Relaxed surfaces of CrLiS2 (P63mc)

Miller indices refer to the conventional cell with roughly a = 3.5 Å, c = 11.9 Å. A slab's termination, or an adsorbate's site, needn't be the most stable one. Unless it was free, the lattice is the bulk crystal's, which may come from another functional.

A (0001) slab (8 Cr, 8 Li and 16 S atoms), relaxed in r2SCAN with the first 12 atoms held:
32
Lattice="3.5016 0 0 0 12.0402 0 0 0 26.2416" pbc="T T F"
S 1.751 5.011 11.425
S 1.751 11.032 11.425
S 0 1.998 11.473
S 0 8.019 11.473
Li 1.751 0.986 13.128
Li 0 4.015 13.113
Li 1.751 7.006 13.128
Li 0 10.035 13.113
S 1.751 3.003 14.731
S 1.751 9.023 14.731
S 0 6.012 14.78
S 0 12.033 14.78
Li 1.751 5.021 7.709
Li 1.751 11.041 7.709
S 1.751 2.995 8.745
S 1.751 9.015 8.745
S 0 0.027 8.787
S 0 6.047 8.787
Cr 1.751 1.045 10.122
Cr 0 3.974 10.088
Cr 1.751 7.065 10.122
Cr 0 9.994 10.088
Cr 0 2.051 16.04
Cr 0 8.071 16.04
Cr 1.751 4.969 16.143
Cr 1.751 10.989 16.143
S 1.751 1.011 17.422
S 1.751 7.031 17.422
S 0 4.01 17.469
S 0 10.03 17.469
Li 0 1.991 18.654
Li 0 8.011 18.654

A (10-10) slab (8 Cr, 8 Li and 16 S atoms), relaxed in r2SCAN:
32
Lattice="3.5016 0 0 0 11.9766 0 0 0 26.3049" pbc="T T F"
S 0 10.866 6.968
Cr 1.751 11.839 8.108
S 1.751 7.133 8.199
Li 0 8.903 8.275
Li 1.751 2.897 8.683
S 0 1.408 8.987
Cr 0 6.144 9.381
S 1.751 10.629 10.07
S 1.751 4.651 10.218
Cr 0 0.021 10.987
Li 0 3.051 11.3
S 0 7.377 11.308
Li 1.751 9.054 12.043
S 1.751 1.344 12.06
Cr 1.751 6.007 12.249
S 0 10.684 13.028
S 0 4.696 13.277
Cr 1.751 0.019 14.056
S 1.751 7.332 14.245
Li 1.751 3.066 14.262
S 0 1.389 14.997
Li 0 9.039 15.005
Cr 0 6.01 15.318
S 1.751 10.64 16.087
S 1.751 4.64 16.235
Cr 0 0.156 16.924
S 0 7.397 17.318
Li 1.751 8.885 17.621
Li 0 2.914 18.03
S 1.751 1.145 18.106
Cr 1.751 5.851 18.197
S 0 4.878 19.337

A (0001) slab (8 Cr, 8 Li and 16 S atoms), relaxed in r2SCAN with the first 16 atoms held:
32
Lattice="3.5016 0 0 0 12.0402 0 0 0 24.6534" pbc="T T F"
S 1.751 5.011 9.822
S 1.751 11.032 9.822
S 0 1.998 9.869
S 0 8.019 9.869
Li 1.751 0.986 11.525
Li 0 4.015 11.51
Li 1.751 7.006 11.525
Li 0 10.035 11.51
S 1.751 3.003 13.128
S 1.751 9.023 13.128
S 0 6.012 13.176
S 0 12.033 13.176
Cr 0 2.031 14.485
Cr 1.751 4.992 14.498
Cr 0 8.051 14.485
Cr 1.751 11.012 14.498
S 1.751 3.017 7.163
S 1.751 9.037 7.163
S 0 6.019 7.293
S 0 12.039 7.293
Cr 0 3.951 8.418
Cr 0 9.971 8.418
Cr 1.751 1.026 8.458
Cr 1.751 7.046 8.458
S 1.751 0.999 15.885
S 1.751 7.019 15.885
S 0 4.003 15.984
S 0 10.023 15.984
Li 0 1.943 17.215
Li 1.751 5.05 17.23
Li 0 7.963 17.215
Li 1.751 11.07 17.23

A (10-12) slab (16 Cr, 16 Li and 32 S atoms), relaxed in r2SCAN with the first 22 atoms held:
64
Lattice="3.5016 0 0 0 26.809 0 0 0 25.3124" pbc="T T F"
Li 1.751 3.102 10.89
Li 1.751 16.506 10.89
Cr 0 6.216 11.285
Cr 0 19.621 11.285
S 1.751 0.684 11.906
S 1.751 14.089 11.906
Cr 0 12.446 12.225
Cr 0 25.851 12.225
S 0 4.131 12.519
S 1.751 10.797 12.484
S 0 17.536 12.519
S 1.751 24.201 12.484
Li 0 8.897 12.662
Li 0 22.301 12.662
S 1.751 6.94 12.794
S 1.751 20.345 12.794
Li 0 1.745 13.555
Li 0 15.15 13.555
Cr 1.751 4.854 14.024
Cr 1.751 18.258 14.024
S 0 12.778 14.62
S 0 26.183 14.62
S 0 6.592 7.237
S 0 19.996 7.237
Li 0 4.402 8.303
Li 0 17.806 8.303
Cr 1.751 7.229 8.616
Cr 1.751 20.634 8.616
S 0 2.025 9.161
S 0 15.43 9.161
Cr 1.751 0.485 9.607
Cr 1.751 13.889 9.607
S 0 12.216 9.789
S 0 25.621 9.789
S 1.751 5.336 9.895
S 1.751 18.74 9.895
S 0 8.319 10.025
S 0 21.723 10.025
Li 1.751 10.206 10.055
Li 1.751 23.61 10.055
Cr 1.751 11.119 14.869
Cr 1.751 24.523 14.869
S 0 9.506 15.164
S 0 22.91 15.164
S 1.751 2.709 15.301
S 1.751 16.114 15.301
S 0 5.723 15.434
S 0 19.127 15.434
Li 1.751 7.599 15.552
Li 1.751 21.003 15.552
Li 1.751 0.292 16.111
Li 1.751 13.697 16.111
Cr 0 3.791 16.662
Cr 0 17.196 16.662
S 1.751 11.425 17.265
S 1.751 24.829 17.265
Cr 0 9.779 17.463
Cr 0 23.183 17.463
S 1.751 8.246 17.962
S 1.751 21.65 17.962
S 1.751 4.358 18.101
Li 0 6.335 18.117
S 1.751 17.763 18.101
Li 0 19.739 18.117

A (10-13) slab (40 Cr, 40 Li and 80 S atoms), relaxed in r2SCAN with the first 64 atoms held:
160
Lattice="13.9288 0 0 -5.2816 15.0297 0 0 0 27.3912" pbc="T T F"
S -0.084 3.574 11.993
S 3.398 3.613 11.964
S 6.88 3.574 11.993
S 10.363 3.613 11.964
Li -0.106 6.106 12.599
Li 3.393 6.124 12.598
Li 6.858 6.106 12.599
Li 10.357 6.124 12.598
S 5.159 0.833 12.815
S 12.124 0.833 12.815
S 1.674 0.87 12.785
S 8.639 0.87 12.785
Li -1.866 13.943 12.999
Li 1.634 13.937 13.015
Li 5.099 13.943 12.999
Li 8.598 13.937 13.015
S -0.111 8.647 13.211
S 6.854 8.647 13.211
S 3.374 8.686 13.183
S 10.338 8.686 13.183
Cr 1.61 10.346 13.179
Cr 8.575 10.346 13.179
Cr -1.83 10.35 13.206
Cr 5.135 10.35 13.206
S -3.592 12.008 13.205
S -0.11 12.046 13.176
S 3.372 12.008 13.205
S 6.854 12.046 13.176
Cr 5.118 3.125 13.588
Cr 12.082 3.125 13.588
Cr 1.678 3.15 13.6
Cr 8.642 3.15 13.6
S -1.845 5.403 14.405
S 1.638 5.441 14.376
S 5.12 5.403 14.405
S 8.602 5.441 14.376
Li -1.867 7.935 15.011
Li 5.098 7.935 15.011
Li 1.632 7.953 15.01
Li 8.597 7.953 15.01
S -0.086 2.699 15.197
S 3.399 2.662 15.227
S 6.878 2.699 15.197
S 10.363 2.662 15.227
Li 1.656 0.742 15.41
Li 5.155 0.736 15.427
Li 8.62 0.742 15.41
Li 12.119 0.736 15.427
S -1.871 10.476 15.623
S 1.614 10.515 15.595
S 5.093 10.476 15.623
S 8.578 10.515 15.595
Cr -3.59 12.179 15.618
Cr -0.15 12.174 15.591
Cr 3.374 12.179 15.618
Cr 6.814 12.174 15.591
S 1.612 13.837 15.617
S 8.576 13.837 15.617
S -1.871 13.875 15.588
S 5.094 13.875 15.588
Cr -0.083 4.979 16.012
Cr 3.357 4.954 16
Cr 6.882 4.979 16.012
Cr 10.321 4.954 16
S 3.452 0.233 7.2
S 10.417 0.233 7.2
S -0.041 0.301 7.169
S 6.924 0.301 7.169
Li -0.056 2.637 7.851
Li 3.42 2.6 7.85
Li 6.909 2.637 7.851
Li 10.385 2.6 7.85
S 3.416 5.022 8.296
S 10.381 5.022 8.296
S -0.055 5.055 8.31
S 6.91 5.055 8.31
S -0.059 8.28 8.413
S 3.426 8.325 8.366
S 6.905 8.28 8.413
S 10.39 8.325 8.366
Cr -1.823 6.693 8.504
Cr 1.705 6.695 8.543
Cr 5.142 6.693 8.504
Cr 8.669 6.695 8.543
Cr -3.591 14.858 8.64
Cr 3.374 14.858 8.64
Cr -0.078 14.885 8.659
Cr 6.887 14.885 8.659
S 5.156 1.924 9.634
S 12.12 1.924 9.634
S 1.684 1.875 9.668
S 8.648 1.875 9.668
Li 1.671 4.386 10.023
Li 5.162 4.413 10.024
Li 8.635 4.386 10.023
Li 12.127 4.413 10.024
S 1.643 14.051 10.247
S 8.608 14.051 10.247
S -1.843 14.09 10.257
S 5.121 14.09 10.257
Li -3.567 12.172 10.613
Li -0.109 12.177 10.598
Li 3.397 12.172 10.613
Li 6.855 12.177 10.598
Cr 3.369 8.562 10.721
Cr 10.333 8.562 10.721
S -1.829 6.897 10.817
S 5.136 6.897 10.817
Cr -0.066 8.57 10.761
Cr 6.898 8.57 10.761
S -1.833 10.225 10.82
S 5.132 10.225 10.82
S 1.654 10.269 10.789
S 8.618 10.269 10.789
S 1.653 6.852 10.852
S 8.618 6.852 10.852
Cr -0.083 1.298 11.167
Cr 3.442 1.334 11.193
Cr 6.881 1.298 11.167
Cr 10.407 1.334 11.193
S -0.131 7.352 16.935
S 6.833 7.352 16.935
S 3.352 7.31 16.951
S 10.316 7.31 16.951
Li -0.119 9.909 17.222
Li 3.34 9.882 17.218
Li 6.845 9.909 17.222
Li 10.304 9.882 17.218
Li -0.09 2.204 17.605
Li 3.389 2.2 17.625
Li 6.874 2.204 17.605
Li 10.353 2.2 17.625
S 1.637 4.376 17.618
S 5.114 4.434 17.586
S 8.601 4.376 17.618
S 12.079 4.434 17.586
Cr -1.916 13.96 17.879
Cr 1.608 13.962 17.91
Cr 5.049 13.96 17.879
Cr 8.572 13.962 17.91
S -0.151 12.336 18.02
S 6.813 12.336 18.02
S 1.649 0.578 18.148
S 5.128 0.551 18.132
S 8.614 0.578 18.148
S 12.092 0.551 18.132
S -3.633 12.298 18.057
S 3.331 12.298 18.057
Cr -1.849 6.593 18.448
Cr 1.583 6.569 18.432
Cr 5.115 6.593 18.448
Cr 8.548 6.569 18.432
S 3.35 6.234 20.015
S 10.315 6.234 20.015
Li 1.622 4.626 20.138
Li 5.082 4.628 20.131
Li 8.587 4.626 20.138
Li 12.047 4.628 20.131
S -0.133 6.202 20.062
S 6.832 6.202 20.062
